Relaxed point defects in ZnMgSe2 (Pna21)

Each is one defect in a periodic cell, named by the atoms that it adds and removes. Nearby atoms may have rearranged, and its site needn't be the most stable one. Unless it was free, the lattice is the bulk crystal's, which may come from another functional.

One Se vacancy (Mg12Se23Zn12, charge +2), relaxed in r2SCAN+rVV10:
47
Lattice="-7.0796 0 6.6786 0 -8.202 6.6786 7.0796 8.202 6.6786" pbc="T T T"
Se 0.571 0.929 2.377
Zn -0.62 -0.99 3.311
Mg 0.605 -3.089 5.567
Se -0.549 -0.881 5.776
Se 3.041 5.073 5.832
Se -0.67 -5.22 5.897
Se -4.159 1.111 5.854
Se 2.929 1.092 5.915
Se -0.605 3.04 5.925
Mg -2.948 -1.008 6.594
Zn 0.62 1.05 6.682
Zn 4.133 3.062 6.729
Se -3.054 -5.076 9.102
Se 0.566 0.953 9.128
Se -2.98 3.063 9.135
Se -2.954 -1.086 9.174
Se 3.997 3.123 9.155
Se 0.633 5.192 9.206
Se 4.187 -1.049 9.258
Se 4.15 7.114 9.251
Se -6.449 -3.059 9.413
Mg -4.223 -7.202 9.967
Mg 6.365 2.977 9.999
Mg -0.545 3.09 10.022
Zn 2.938 5.134 10.049
Zn -4.013 -3.086 10.081
Mg -4.188 1.001 10.056
Mg 2.928 1.012 10.097
Mg -0.882 -5.61 10.169
Zn 3.569 -3.11 10.212
Zn -0.895 -0.56 10.186
Se -3.99 -3.115 12.521
Se -0.524 -0.959 12.482
Se 2.978 5.075 12.497
Se -0.501 7.198 12.495
Se 2.905 1.073 12.623
Se -0.636 3.034 12.595
Zn -6.481 -7.178 13.275
Mg 0.637 -3.063 13.337
Zn 4.086 3.086 13.322
Zn -2.954 -5.151 13.359
Mg -2.917 -0.986 13.388
Mg 4.19 -0.994 13.379
Zn 0.58 1.061 13.363
Mg 0.614 5.102 13.445
Se 0.485 0.942 15.795
Zn -0.54 -1.051 16.729

One Se vacancy (Mg12Se23Zn12, charge -2), relaxed in r2SCAN+rVV10:
47
Lattice="-7.0796 0 6.6786 0 -8.202 6.6786 7.0796 8.202 6.6786" pbc="T T T"
Zn -0.087 -0.458 3.518
Se -0.673 -5.161 5.778
Se 2.838 1.075 5.77
Se -0.584 2.958 5.763
Se 3.022 5.098 5.78
Se -4.172 1.084 5.85
Se -0.567 -1.035 5.985
Zn 4.049 3.029 6.626
Mg 0.588 -3.155 6.715
Mg -2.991 -1.03 6.669
Zn 0.55 0.99 6.713
Zn 0.899 -6.493 7.366
Se -2.878 -5.156 9.11
Se -3.074 3.022 9.133
Se 4.036 3.113 9.094
Se -3.04 -1.06 9.243
Se 4.161 -1.113 9.202
Se 0.512 0.957 9.183
Se 0.602 5.183 9.211
Se 0.552 -3.129 9.296
Se -6.41 -2.93 9.259
Se 4.317 7.119 9.288
Mg -0.361 -5.661 9.735
Mg -4.73 0.932 9.753
Mg 6.481 3.159 9.919
Mg -4.129 -7.242 9.961
Zn -4.088 -3.166 9.981
Zn 2.922 -3.122 9.97
Zn -0.661 -1.079 9.967
Mg 2.927 0.985 10.017
Mg -0.669 3.074 10.019
Zn 2.984 5.184 9.976
Se -0.57 -0.992 12.448
Se 2.953 5.045 12.446
Se -4.068 -3.189 12.472
Se -0.464 7.355 12.548
Se 2.898 1.046 12.578
Se -0.653 3.031 12.591
Zn -2.891 -5.199 13.323
Mg 0.592 -3.126 13.295
Mg -2.989 -1.01 13.287
Zn 0.554 1.008 13.344
Zn 4.129 3.073 13.326
Mg 4.243 -1.019 13.405
Mg 0.561 5.192 13.377
Se 0.519 0.97 15.793
Zn -0.583 -1.02 16.816

One Se vacancy (Mg12Se23Zn12, charge -3, atomic moments summing to 0.3 μB), relaxed in r2SCAN+rVV10:
47
Lattice="-7.0796 0 6.6786 0 -8.202 6.6786 7.0796 8.202 6.6786" pbc="T T T"
Zn -0.239 -0.341 3.396
Se -0.69 -5.128 5.734
Se -4.178 1.067 5.843
Se -0.583 2.948 5.771
Se 3.027 5.079 5.781
Se 2.894 1.044 5.859
Se -0.541 -1.044 5.971
Mg 0.59 -3.171 6.728
Mg -2.951 -1.004 6.694
Zn 0.56 0.986 6.702
Zn 4.062 3.019 6.659
Zn 0.757 -6.667 7.371
Se -2.855 -5.137 9.122
Se -3.004 3.029 9.116
Se 4.039 3.114 9.115
Se -6.401 -2.861 9.243
Se 4.143 -1.149 9.222
Se 0.53 0.965 9.181
Se 0.574 5.186 9.201
Se 0.54 -3.166 9.303
Se -3.043 -1 9.278
Se 4.227 7.075 9.251
Mg -0.286 -5.788 9.748
Zn -0.647 -1.086 9.93
Mg -4.727 1.054 9.853
Mg 6.497 3.22 9.897
Mg -4.106 -7.231 9.963
Zn 2.902 -3.194 9.971
Zn -4.077 -3.144 9.96
Mg 2.944 0.974 9.999
Mg -0.641 3.078 10.022
Zn 2.938 5.166 9.99
Se -0.543 -0.995 12.442
Se -4.065 -3.194 12.466
Se 2.955 5.072 12.466
Se -0.483 7.363 12.523
Se 2.903 1.07 12.567
Se -0.638 3.044 12.6
Zn -2.889 -5.216 13.313
Mg 0.595 -3.147 13.284
Mg -2.953 -1.048 13.317
Zn 4.146 3.102 13.341
Mg 4.222 -1.012 13.387
Zn 0.563 1.011 13.351
Mg 0.567 5.222 13.373
Se 0.518 0.992 15.799
Zn -0.601 -1.02 16.798

One Mg vacancy (Mg11Se24Zn12, charge -2), relaxed in r2SCAN+rVV10:
47
Lattice="-7.0796 0 6.6786 0 -8.202 6.6786 7.0796 8.202 6.6786" pbc="T T T"
Se 0.531 0.997 2.474
Zn -0.577 -1.024 3.333
Se -0.512 -0.966 5.787
Se 2.861 5.051 5.83
Se -0.625 -5.17 5.884
Se -4.179 1.082 5.882
Se 2.921 1.051 5.919
Se -0.568 3.125 5.963
Zn 4.071 3.152 6.616
Mg 0.64 -3.072 6.684
Mg -2.909 -1.003 6.668
Zn 0.539 1.119 6.653
Se -2.984 -5.077 9.14
Se 0.515 0.972 9.133
Se -3.018 3.125 9.126
Se 4.062 3.145 9.125
Se 0.636 5.203 9.131
Se -6.439 -3.017 9.212
Se 0.64 -3.007 9.22
Se -2.898 -1.08 9.233
Se 4.179 -1.089 9.234
Se 4.176 7.108 9.222
Mg -4.16 -7.2 9.982
Zn -4.103 -3.071 10.028
Mg -4.135 1.022 10.04
Mg 2.925 1.01 9.981
Mg 6.454 3.077 9.983
Mg -0.579 3.157 9.959
Zn 2.861 5.131 10.002
Mg -0.588 -5.079 10.127
Zn 2.983 -3.078 10.119
Zn -0.55 -1.015 10.131
Se -4.05 -3.136 12.475
Se -0.428 -1.089 12.518
Se 3.025 5.08 12.484
Se -0.555 7.248 12.491
Se 2.905 1.082 12.564
Se -0.642 3.017 12.552
Zn -2.856 -5.149 13.328
Mg 4.076 -1.107 13.3
Mg -2.804 -1.023 13.325
Zn 0.508 0.964 13.301
Mg 0.601 5.115 13.301
Zn -6.508 -7.169 13.372
Zn 4.112 3.056 13.353
Se 0.52 0.972 15.803
Zn -0.535 -1.112 16.687

One Mg vacancy (Mg11Se24Zn12, charge -1, atomic moments summing to 0.7 μB), relaxed in r2SCAN+rVV10:
47
Lattice="-7.0796 0 6.6786 0 -8.202 6.6786 7.0796 8.202 6.6786" pbc="T T T"
Se 0.537 0.99 2.472
Zn -0.57 -1.024 3.333
Se -0.515 -0.984 5.785
Se 2.928 5.065 5.785
Se -0.627 -5.18 5.885
Se 2.926 1.01 5.924
Se -4.173 1.081 5.894
Se -0.53 3.125 5.973
Mg 0.645 -3.088 6.662
Mg -2.909 -1.011 6.673
Zn 0.524 1.08 6.655
Zn 4.022 3.066 6.683
Se 0.515 0.975 9.131
Se -3.022 3.128 9.132
Se 4.052 3.153 9.141
Se 0.648 5.214 9.095
Se -2.985 -5.077 9.153
Se -6.437 -3.016 9.217
Se 0.622 -3.02 9.21
Se -2.878 -1.085 9.246
Se 4.185 -1.088 9.247
Se 4.175 7.112 9.235
Mg -0.576 3.17 9.933
Mg -4.164 -7.195 9.995
Zn -4.101 -3.072 10.025
Zn 2.942 -3.07 10.028
Mg -4.134 1.008 10.033
Mg 2.918 1.017 9.981
Mg 6.456 3.088 9.991
Zn 2.857 5.146 10.017
Mg -0.596 -5.105 10.131
Zn -0.535 -1.018 10.101
Se -4.033 -3.154 12.473
Se -0.377 -1.074 12.501
Se -0.711 3.034 12.538
Se 3.007 5.082 12.487
Se -0.575 7.243 12.479
Se 2.884 1.131 12.561
Zn -2.846 -5.157 13.33
Mg -2.793 -1.079 13.345
Mg 4.068 -1.015 13.345
Zn 0.514 1.003 13.312
Mg 0.587 5.117 13.316
Zn -6.509 -7.175 13.372
Zn 4.126 3.086 13.376
Se 0.516 0.984 15.794
Zn -0.516 -1.096 16.68

One Zn vacancy (Mg12Se24Zn11, charge -2), relaxed in r2SCAN+rVV10:
47
Lattice="-7.0796 0 6.6786 0 -8.202 6.6786 7.0796 8.202 6.6786" pbc="T T T"
Se 0.508 0.941 2.38
Zn -0.529 -0.958 3.369
Se -0.525 -0.995 5.838
Se 3.03 5.097 5.795
Se -0.62 -5.253 5.928
Se -4.227 1.096 5.916
Se 2.911 1.087 5.883
Se -0.605 3.037 5.888
Mg 0.565 -3.175 6.635
Mg -2.966 -0.941 6.625
Zn 0.563 1.024 6.66
Zn 4.117 3.078 6.682
Se -3.02 -5.079 9.131
Se 0.53 0.961 9.136
Se -3.007 3.117 9.12
Se 4.077 3.126 9.139
Se -6.47 -3.025 9.24
Se 0.626 -3.04 9.236
Se -2.923 -1.083 9.229
Se 4.172 -1.09 9.217
Se 0.629 5.175 9.219
Se 4.174 7.113 9.24
Mg -0.592 -5.22 9.974
Zn -4.134 -3.093 10.009
Zn 2.965 -3.086 10.006
Zn -0.596 -1.059 9.998
Mg -4.256 1.009 9.962
Mg 2.936 1.008 10.019
Mg -0.622 3.082 10.007
Zn 2.967 5.139 10.037
Mg -4.147 -7.192 10.088
Mg 6.478 3.081 10.109
Se -4.068 -3.135 12.475
Se -0.524 -0.965 12.465
Se 2.982 5.085 12.484
Se -0.479 7.297 12.494
Se 2.909 1.089 12.576
Se -0.63 3.018 12.575
Zn -2.975 -5.217 13.294
Mg 0.63 -3.076 13.341
Mg -2.935 -1.025 13.329
Mg 4.259 -0.988 13.334
Zn 4.195 3.114 13.322
Mg 0.559 5.192 13.332
Zn 0.592 1.038 13.39
Se 0.521 0.957 15.819
Zn -0.579 -1.053 16.807

One Zn vacancy (Mg12Se24Zn11, charge -1, atomic moments summing to 0.6 μB), relaxed in r2SCAN+rVV10:
47
Lattice="-7.0796 0 6.6786 0 -8.202 6.6786 7.0796 8.202 6.6786" pbc="T T T"
Se 0.518 0.924 2.33
Zn -0.527 -0.96 3.359
Se -0.548 -1.003 5.823
Se 3.026 5.094 5.804
Se -0.633 -5.238 5.884
Se -4.228 1.123 5.911
Se 2.898 1.084 5.883
Se -0.615 3.014 5.881
Mg 0.601 -3.157 6.663
Mg -2.979 -0.959 6.66
Zn 0.564 1.007 6.674
Zn 4.109 3.072 6.671
Se -3.012 -5.079 9.138
Se 0.519 0.958 9.138
Se -3.015 3.12 9.128
Se 4.057 3.127 9.13
Se 0.628 -3.046 9.243
Se -2.92 -1.075 9.236
Se 4.17 -1.087 9.225
Se 0.627 5.181 9.238
Se -6.448 -3.022 9.252
Se 4.176 7.12 9.253
Mg -0.579 -5.223 9.968
Zn -4.108 -3.075 10.023
Zn 2.968 -3.08 10.02
Zn -0.592 -1.061 10.006
Mg -4.251 1.012 9.973
Mg 2.922 1.004 10.012
Mg -0.626 3.079 10.014
Mg 6.465 3.08 10.032
Zn 2.967 5.137 10.029
Mg -4.171 -7.185 10.051
Se -4.06 -3.125 12.48
Se -0.522 -0.964 12.465
Se 3.015 5.065 12.483
Se -0.453 7.322 12.49
Se 2.914 1.069 12.574
Se -0.628 3.032 12.584
Zn -2.969 -5.176 13.326
Mg 0.62 -3.08 13.348
Mg -2.925 -1.009 13.338
Mg 4.256 -1.005 13.345
Zn 0.589 1.039 13.373
Zn 4.156 3.058 13.355
Mg 0.587 5.18 13.354
Se 0.514 0.957 15.805
Zn -0.587 -1.038 16.78

One interstitial Se atom (Mg12Se25Zn12, charge -2), relaxed in r2SCAN+rVV10:
49
Lattice="-7.0796 0 6.6786 0 -8.202 6.6786 7.0796 8.202 6.6786" pbc="T T T"
Se 0.539 0.862 2.374
Zn -0.561 -1.081 3.273
Se -0.503 -0.999 5.731
Se -0.515 2.866 5.654
Se -4.103 1.161 5.842
Se 2.932 5.052 5.846
Se -0.589 -5.237 5.891
Se 3.014 0.929 6.137
Mg 0.615 -3.099 6.623
Zn 0.628 1.008 6.643
Mg -2.863 -0.886 6.686
Zn 4.101 3.085 6.686
Se -6.479 -3.084 9.103
Se 0.341 1.155 9.079
Se 4.242 7.169 9.141
Se -2.956 -5.104 9.151
Se 0.617 -2.924 9.166
Se -2.933 -1.125 9.214
Se 4.133 3.158 9.162
Se -3.44 2.812 9.375
Se 0.998 5.232 9.471
Se 3.953 -0.833 9.564
Mg -0.899 3.341 9.809
Mg -0.485 -5.139 9.851
Zn -4.16 -3.118 9.914
Mg -4.149 -7.213 9.964
Zn 2.964 -3.106 10.03
Zn -0.593 -0.923 9.981
Mg 6.509 3.019 10.001
Mg 2.691 1.263 10.081
Zn 3.242 5.207 10.161
Mg -4.313 0.716 10.299
Se -4.168 -3.112 12.315
Se -0.463 -0.882 12.383
Se -0.534 7.232 12.43
Se -0.693 3.088 12.45
Se 2.873 1.199 12.637
Se 3.155 5.138 12.594
Mg 4.109 -0.997 13.22
Mg 0.652 5.117 13.196
Zn -6.404 -7.245 13.3
Zn 0.507 1.125 13.3
Zn 4.186 3.089 13.412
Zn -2.88 -4.991 13.467
Mg 0.515 -3.124 13.467
Mg -2.808 -1.217 13.597
Se -1.686 -3.22 14.657
Se 0.52 0.924 15.765
Zn -0.632 -1.136 16.611

One interstitial Se atom (Mg12Se25Zn12, charge -1, atomic moments summing to 0.7 μB), relaxed in r2SCAN+rVV10:
49
Lattice="-7.0796 0 6.6786 0 -8.202 6.6786 7.0796 8.202 6.6786" pbc="T T T"
Se 0.533 0.878 2.39
Zn -0.564 -1.072 3.29
Se -0.553 2.838 5.649
Se -0.493 -1.024 5.745
Se -4.119 1.103 5.831
Se 2.975 5.037 5.825
Se -0.601 -5.215 5.91
Se 3.009 0.924 6.072
Mg 0.653 -3.108 6.649
Zn 0.63 0.981 6.639
Mg -2.87 -0.95 6.672
Zn 4.098 3.048 6.679
Se -2.981 -5.087 9.13
Se 0.353 1.139 9.077
Se 4.094 3.162 9.145
Se 4.234 7.181 9.146
Se -6.449 -3.066 9.172
Se 0.604 -2.923 9.195
Se -2.929 -1.128 9.215
Se -3.442 2.885 9.25
Se 0.904 5.32 9.393
Se 3.983 -0.842 9.53
Mg -0.527 -5.139 9.832
Mg -0.879 3.275 9.875
Mg -4.159 -7.195 9.954
Zn -4.124 -3.114 9.985
Zn 2.933 -3.064 10.039
Zn -0.602 -0.927 9.988
Mg 6.475 3.063 10.023
Mg 2.697 1.242 10.083
Zn 3.208 5.22 10.086
Mg -4.287 0.756 10.224
Se -4.069 -3.141 12.417
Se -0.457 -0.901 12.399
Se -0.688 3.079 12.476
Se 3.087 5.121 12.52
Se -0.533 7.238 12.481
Se 2.865 1.179 12.632
Mg 4.106 -0.993 13.237
Zn -6.418 -7.213 13.32
Mg 0.548 -3.161 13.322
Zn 0.512 1.113 13.32
Mg 0.632 5.116 13.271
Zn -2.868 -5.111 13.396
Zn 4.15 3.102 13.381
Mg -2.761 -1.188 13.613
Se -1.564 -3.264 14.738
Se 0.506 0.982 15.781
Zn -0.626 -1.008 16.706

One interstitial Mg atom (Mg13Se24Zn12, charge +1, atomic moments summing to 0.4 μB), loosely relaxed in r2SCAN+rVV10:
49
Lattice="-7.0796 0 6.6786 0 -8.202 6.6786 7.0796 8.202 6.6786" pbc="T T T"
Se 0.493 0.95 2.471
Zn -0.583 -1.054 3.408
Se 3.075 5.121 5.821
Se -0.615 -5.185 5.94
Se -0.495 -0.969 5.852
Se -4.231 0.96 5.9
Se 2.871 1.232 5.864
Se -0.662 3.009 5.938
Mg 0.624 -3.091 6.718
Mg -2.888 -1.064 6.73
Zn 0.568 1.045 6.725
Zn 4.156 3.129 6.753
Se 0.563 0.952 9.148
Se -2.996 3.136 9.146
Se -3.038 -5.073 9.201
Se 4.161 -1.08 9.195
Se 4.068 3.129 9.178
Se 0.626 5.146 9.223
Se -6.454 -3.021 9.298
Se 0.604 -3.041 9.285
Se -2.917 -1.085 9.295
Se 4.184 7.09 9.274
Mg -4.154 -7.222 10.01
Mg -0.639 -5.152 10.044
Zn -0.578 -1.022 10.03
Mg -4.205 0.995 9.995
Zn -4.142 -3.079 10.065
Zn 2.882 -3.047 10.092
Mg 2.93 1.039 10.067
Mg -0.541 3.005 10.123
Mg 6.467 3.078 10.057
Zn 2.994 5.12 10.116
Se -0.495 -0.895 12.462
Se -0.515 7.2 12.478
Se -4.022 -3.122 12.564
Se 2.938 1.093 12.62
Se -0.611 3.05 12.65
Se 3.043 5.042 12.551
Zn -3.057 -5.32 13.248
Mg -2.951 -0.816 13.21
Mg 0.689 -3.049 13.282
Zn -6.563 -7.198 13.383
Mg 4.2 -0.974 13.403
Zn 0.61 1.069 13.398
Zn 4.146 3.057 13.427
Mg 0.655 5.129 13.416
Mg -1.849 -3.135 14.572
Se 0.523 0.964 15.842
Zn -0.542 -1.026 16.734

Se in place of one Mg atom (Mg11Se25Zn12, charge +2), relaxed in r2SCAN+rVV10:
48
Lattice="-7.0796 0 6.6786 0 -8.202 6.6786 7.0796 8.202 6.6786" pbc="T T T"
Se 0.518 0.97 2.438
Zn -0.554 -1.021 3.339
Se -0.547 -0.944 5.789
Se 3.093 5.061 5.784
Se -0.637 -5.18 5.904
Se -4.175 1.082 5.899
Se 2.912 1.062 5.876
Se -0.663 2.973 5.934
Mg 0.604 -3.072 6.638
Mg -2.941 -1.019 6.674
Zn 0.644 0.937 6.734
Zn 4.113 2.979 6.737
Se -3.022 -5.059 9.144
Se 4.07 3.112 9.146
Se 0.635 -3.02 9.224
Se -2.907 -1.089 9.243
Se 4.159 -1.083 9.246
Se 0.538 0.97 9.16
Se -3.035 3.129 9.153
Se 0.647 5.218 9.223
Se 4.189 7.138 9.238
Se -6.44 -3.006 9.25
Mg -0.62 -5.117 9.935
Zn -0.582 -1.059 9.917
Mg -4.143 -7.175 10.019
Zn -4.112 -3.072 10.021
Zn 2.942 -3.069 9.955
Mg -4.178 0.991 9.983
Mg 2.928 1.018 10.041
Mg -0.659 3.037 9.993
Mg 6.473 3.111 10.032
Zn 3.101 5.137 10.031
Se -0.501 -0.917 12.447
Se -0.508 7.197 12.437
Se -4.065 -3.115 12.47
Se 2.985 5.072 12.455
Se 2.923 1.114 12.588
Se -0.674 3.014 12.555
Zn -6.514 -7.169 13.341
Se 0.602 -3.098 13.349
Zn -3.098 -5.112 13.404
Mg -2.961 -1.032 13.375
Mg 4.2 -0.934 13.381
Zn 0.644 1.117 13.407
Zn 4.132 3.108 13.374
Mg 0.61 5.097 13.385
Se 0.533 0.998 15.819
Zn -0.63 -0.923 16.696

Se in place of one Mg atom (Mg11Se25Zn12, charge -2), loosely relaxed in r2SCAN+rVV10:
48
Lattice="-7.0796 0 6.6786 0 -8.202 6.6786 7.0796 8.202 6.6786" pbc="T T T"
Se 0.524 1.045 2.527
Zn -0.539 -0.985 3.4
Se -1.498 2.132 5.703
Se -0.386 -1.042 5.827
Se 2.983 5.054 5.841
Se -0.655 -5.147 5.889
Se -4.467 1.021 5.936
Se 3.164 0.963 5.938
Se 0.58 3.536 5.915
Mg -2.808 -0.839 6.637
Zn 4.172 3.109 6.641
Mg 0.688 -3.119 6.685
Zn 0.79 1.126 6.651
Zn 0.339 -7.209 6.771
Se -2.924 -4.974 9.126
Se 0.55 1.074 9.102
Se 4.081 3.226 9.136
Se -6.415 -2.968 9.222
Se 0.654 -2.914 9.203
Se -2.855 -0.987 9.212
Se -3.045 3.202 9.204
Se 0.652 5.317 9.181
Se 4.21 -1.025 9.271
Se 4.189 7.221 9.316
Mg -0.554 3.243 9.933
Zn -4.059 -2.995 9.98
Mg 2.948 1.088 9.986
Mg 6.474 3.133 9.995
Zn 2.886 5.224 10.039
Mg -4.119 -7.053 10.064
Zn 2.95 -2.983 10.111
Zn -0.525 -0.906 10.108
Mg -4.14 1.058 10.076
Mg -0.5 -4.991 10.216
Se -4.015 -3.022 12.455
Se -0.263 -1.036 12.489
Se -0.577 3.08 12.531
Se 3.048 5.214 12.504
Se -0.702 7.219 12.545
Se 2.924 1.188 12.569
Zn 0.547 1.048 13.322
Mg 0.63 5.185 13.322
Mg -2.6 -1.077 13.388
Mg 3.97 -0.997 13.43
Zn 4.094 3.187 13.365
Zn -3.337 -5.101 13.483
Se 0.558 1.043 15.818
Zn -0.514 -1.006 16.757

Se in place of one Mg atom (Mg11Se25Zn12, charge +1, atomic moments summing to 0.7 μB), relaxed in r2SCAN+rVV10:
48
Lattice="-7.0796 0 6.6786 0 -8.202 6.6786 7.0796 8.202 6.6786" pbc="T T T"
Se 0.532 0.973 2.441
Zn -0.551 -1.023 3.335
Se -0.524 -0.975 5.788
Se 3.031 5.081 5.782
Se -0.624 -5.171 5.889
Se -4.192 1.065 5.889
Se 2.928 1.089 5.871
Se -0.695 2.869 5.88
Mg 0.643 -3.085 6.643
Mg -2.924 -1.016 6.663
Zn 0.66 0.937 6.712
Zn 4.089 3.086 6.682
Se -3.008 -5.065 9.144
Se 0.552 0.989 9.142
Se -3.018 3.13 9.132
Se 4.085 3.109 9.125
Se -6.431 -3.009 9.244
Se 0.659 -3.019 9.214
Se -2.895 -1.086 9.227
Se 4.179 -1.089 9.223
Se 4.199 7.134 9.232
Se 0.672 5.198 9.339
Mg -0.598 -5.105 9.941
Zn -0.553 -1.047 9.909
Mg -4.137 -7.186 10.009
Zn -4.101 -3.068 10.02
Zn 2.972 -3.073 10.027
Mg -4.156 1.003 9.985
Mg 2.947 1.009 10.025
Mg -0.654 3.043 10.033
Mg 6.482 3.093 10.007
Zn 3.112 5.125 10.031
Se -0.523 -0.83 12.393
Se -4.028 -3.122 12.467
Se 3.007 5.071 12.467
Se -0.53 7.224 12.472
Se 2.94 1.113 12.581
Se -0.651 3.036 12.586
Zn -6.52 -7.165 13.345
Mg -2.924 -1.003 13.344
Zn -3.045 -5.152 13.375
Mg 4.15 -1.001 13.356
Zn 0.648 1.123 13.393
Zn 4.144 3.099 13.375
Mg 0.618 5.125 13.369
Se 0.138 -3.091 13.535
Se 0.544 0.975 15.816
Zn -0.615 -0.961 16.724

Se in place of one Mg atom (Mg11Se25Zn12, charge -1, atomic moments summing to 0.6 μB), loosely relaxed in r2SCAN+rVV10:
48
Lattice="-7.0796 0 6.6786 0 -8.202 6.6786 7.0796 8.202 6.6786" pbc="T T T"
Se 0.531 1.07 2.51
Zn -0.559 -0.97 3.324
Se 3.118 5.149 5.743
Se -0.544 -1.126 5.773
Se -1.092 2.334 5.817
Se -0.645 -5.199 5.862
Se -4.31 1.047 5.935
Se 2.895 1.075 5.941
Mg 0.681 -3.157 6.589
Zn 0.465 -7.196 6.745
Mg -2.927 -0.983 6.695
Zn 4.09 3.122 6.678
Zn 0.596 0.798 6.775
Se 0.712 -2.873 9.096
Se 4.06 3.225 9.139
Se -2.879 -5.002 9.166
Se -6.418 -2.97 9.223
Se 4.239 -0.97 9.222
Se 0.545 1.048 9.181
Se -3.026 3.185 9.212
Se 0.645 5.291 9.236
Se -2.879 -1.02 9.258
Se 4.17 7.186 9.311
Mg -4.108 -7.08 10.044
Zn -4.071 -3.047 9.986
Zn 3.006 -2.935 9.996
Mg 2.961 1.088 10.021
Mg 6.465 3.129 9.972
Mg -0.567 3.228 9.994
Zn -0.529 -0.969 10.069
Mg -4.155 1.049 10.053
Zn 2.88 5.198 10.074
Mg -0.433 -4.913 10.154
Se 0.55 -4.024 12.548
Se -3.991 -3.099 12.456
Se -0.402 -1.044 12.477
Se 2.996 5.115 12.532
Se -0.623 7.233 12.549
Se 2.907 1.175 12.595
Se -0.658 2.989 12.574
Mg -2.787 -0.993 13.338
Mg 0.572 5.115 13.322
Mg 4.062 -0.935 13.441
Zn 0.563 1 13.371
Zn 4.134 3.144 13.403
Zn -3.192 -5.152 13.496
Se 0.571 1.031 15.838
Zn -0.508 -1.01 16.766

Mg in place of one Se atom (Mg13Se23Zn12, charge +2), relaxed in r2SCAN+rVV10:
48
Lattice="-7.0796 0 6.6786 0 -8.202 6.6786 7.0796 8.202 6.6786" pbc="T T T"
Mg 0.487 0.839 1.044
Zn -0.305 -0.627 3.328
Se -0.482 -0.927 5.784
Se 2.986 5.053 5.861
Se -0.592 -5.249 6.024
Se -4.295 1.048 6.036
Se 2.871 1.086 5.997
Se -0.671 2.96 6.017
Mg 0.648 -3.035 6.722
Mg -2.862 -1.036 6.693
Zn 4.082 3.072 6.757
Zn 0.563 1.001 6.85
Se -2.943 -5.101 9.187
Se -3.115 3.066 9.21
Se 4.066 3.131 9.205
Se 0.59 -3.084 9.299
Se -6.366 -2.853 9.271
Se -2.918 -1.076 9.263
Se 4.123 -1.11 9.302
Se 0.508 0.951 9.277
Se 0.668 5.176 9.321
Se 4.337 7.136 9.314
Mg -4.042 -7.226 10.007
Mg 6.444 3.32 10.012
Zn -4.06 -3.087 10.054
Zn 2.919 -3.104 10.095
Zn -0.6 -1.067 10.103
Mg -4.213 0.938 10.148
Mg 2.923 1.015 10.075
Mg -0.674 3.078 10.067
Zn 3.032 5.161 10.065
Mg -0.59 -5.19 10.162
Se -4.06 -3.142 12.505
Se 3.078 5.062 12.51
Se -0.548 -0.997 12.565
Se -0.539 7.238 12.585
Se 2.91 1.064 12.651
Se -0.661 3.066 12.653
Zn 0.55 1.056 13.157
Zn -3.003 -5.101 13.445
Mg 0.598 -3.122 13.425
Mg 4.088 -1.053 13.443
Mg -2.954 -1.019 13.413
Zn 4.08 3.047 13.412
Mg 0.704 5.097 13.398
Se 0.521 1.03 15.918
Zn -0.645 -1.119 16.643
Zn 0.533 1.042 18.335

Mg in place of one Se atom (Mg13Se23Zn12, charge +4), relaxed in r2SCAN+rVV10:
48
Lattice="-7.0796 0 6.6786 0 -8.202 6.6786 7.0796 8.202 6.6786" pbc="T T T"
Se 0.496 0.907 2.346
Zn -0.628 -1.012 3.345
Mg 0.609 -3.208 5.554
Se 2.932 5.147 5.697
Se -0.7 -5.341 5.773
Se -0.555 -1.014 5.804
Se -4.219 1.065 5.815
Se 2.919 1.06 5.875
Se -0.625 2.864 5.92
Mg -2.988 -1.049 6.5
Zn 4.147 3.002 6.593
Zn 0.624 0.893 6.658
Se -3.118 -5.11 9.039
Se 4.068 3.376 8.969
Se -3.087 -1.103 9.089
Se -2.909 2.929 9.077
Se 0.673 0.724 9.181
Se 0.574 5.129 9.201
Se 4.045 -1.04 9.282
Se 4.129 7.182 9.281
Se -6.458 -3.062 9.389
Mg 6.398 2.984 9.889
Mg -4.31 -7.188 9.951
Zn -4.05 -3.124 10.039
Mg -4.286 0.974 10.008
Mg 3.125 1.355 9.964
Mg -0.488 2.948 9.965
Zn 2.878 5.247 10.031
Mg -0.96 -5.653 10.137
Zn 3.685 -3.26 10.097
Zn -1.093 -0.605 10.11
Mg 1.843 -0.971 11.139
Se -0.511 -1.069 12.399
Se 2.932 5.016 12.444
Se -3.969 -3.178 12.481
Se 2.857 1.014 12.515
Se -0.641 2.999 12.514
Se -0.529 7.123 12.47
Zn -6.514 -7.251 13.262
Zn -2.981 -5.236 13.295
Zn 4.161 3.153 13.305
Mg 0.539 -3.263 13.376
Mg -2.999 -1.038 13.369
Zn 0.508 1.051 13.364
Mg 0.602 5.057 13.45
Mg 4.241 -0.993 13.455
Se 0.398 0.853 15.747
Zn -0.604 -1.121 16.737
